Relaxed crystal structures

Au2MnIn (Fm-3m), relaxed in PBEsol:
{"group": "Fm-3m", "cell": {"a": 6.513}, "sites": [["Au", "8c", 0.25, 0.25, 0.25], ["Mn", "4a", 0, 0, 0], ["In", "4b", 0.5, 0.5, 0.5]]}

La2MgIn (Fm-3m), relaxed in r2SCAN:
{"group": "Fm-3m", "cell": {"a": 7.924}, "sites": [["La", "8c", 0.25, 0.25, 0.25], ["Mg", "4a", 0, 0, 0], ["In", "4b", 0.5, 0.5, 0.5]]}

La2InAl (Fm-3m), relaxed in r2SCAN:
{"group": "Fm-3m", "cell": {"a": 7.779}, "sites": [["La", "8c", 0.25, 0.25, 0.25], ["Al", "4a", 0, 0, 0], ["In", "4b", 0.5, 0.5, 0.5]]}

La2ZnIn (Fm-3m), relaxed in r2SCAN:
{"group": "Fm-3m", "cell": {"a": 7.773}, "sites": [["La", "8c", 0.25, 0.25, 0.25], ["Zn", "4a", 0, 0, 0], ["In", "4b", 0.5, 0.5, 0.5]]}

Th2ZnIn (Fm-3m), relaxed in r2SCAN:
{"group": "Fm-3m", "cell": {"a": 7.575}, "sites": [["Th", "8c", 0.25, 0.25, 0.25], ["Zn", "4a", 0, 0, 0], ["In", "4b", 0.5, 0.5, 0.5]]}

Th2CuIn (Fm-3m), relaxed in r2SCAN:
{"group": "Fm-3m", "cell": {"a": 7.497}, "sites": [["Th", "8c", 0.25, 0.25, 0.25], ["Cu", "4a", 0, 0, 0], ["In", "4b", 0.5, 0.5, 0.5]]}

La2AgIn (Fm-3m), relaxed in r2SCAN:
{"group": "Fm-3m", "cell": {"a": 7.815}, "sites": [["La", "8c", 0.25, 0.25, 0.25], ["Ag", "4a", 0, 0, 0], ["In", "4b", 0.5, 0.5, 0.5]]}

Pr2ZnIn (Fm-3m), relaxed in r2SCAN:
{"group": "Fm-3m", "cell": {"a": 7.646}, "sites": [["Pr", "8c", 0.25, 0.25, 0.25], ["Zn", "4a", 0, 0, 0], ["In", "4b", 0.5, 0.5, 0.5]]}

LiLa2In (Fm-3m), relaxed in r2SCAN:
{"group": "Fm-3m", "cell": {"a": 7.877}, "sites": [["La", "8c", 0.25, 0.25, 0.25], ["Li", "4a", 0, 0, 0], ["In", "4b", 0.5, 0.5, 0.5]]}

La2CdIn (Fm-3m), relaxed in r2SCAN:
{"group": "Fm-3m", "cell": {"a": 7.904}, "sites": [["La", "8c", 0.25, 0.25, 0.25], ["Cd", "4a", 0, 0, 0], ["In", "4b", 0.5, 0.5, 0.5]]}

La2MgIn (Pm-3m), relaxed in r2SCAN:
{"group": "Pm-3m", "cell": {"a": 7.945}, "sites": [["La", "8g", 0.2522, 0.2522, 0.2522], ["Mg", "1a", 0, 0, 0], ["Mg", "3d", 0.5, 0, 0], ["In", "3c", 0, 0.5, 0.5], ["In", "1b", 0.5, 0.5, 0.5]]}

Ac2MgIn (Fm-3m), relaxed in r2SCAN:
{"group": "Fm-3m", "cell": {"a": 8.229}, "sites": [["Ac", "8c", 0.25, 0.25, 0.25], ["Mg", "4a", 0, 0, 0], ["In", "4b", 0.5, 0.5, 0.5]]}

La2MgIn (F-43m), relaxed in r2SCAN:
{"group": "F-43m", "cell": {"a": 15.868}, "sites": [["La", "16e", 0.1229, 0.1229, 0.1229], ["La", "16e", 0.3746, 0.3746, 0.3746], ["La", "16e", 0.6261, 0.6261, 0.6261], ["La", "16e", 0.8763, 0.8763, 0.8763], ["Mg", "4b", 0.5, 0.5, 0.5], ["Mg", "4c", 0.25, 0.25, 0.25], ["Mg", "24g", 0.0036, 0.25, 0.25], ["In", "4a", 0, 0, 0], ["In", "4d", 0.75, 0.75, 0.75], ["In", "24f", 0.2549, 0, 0]]}
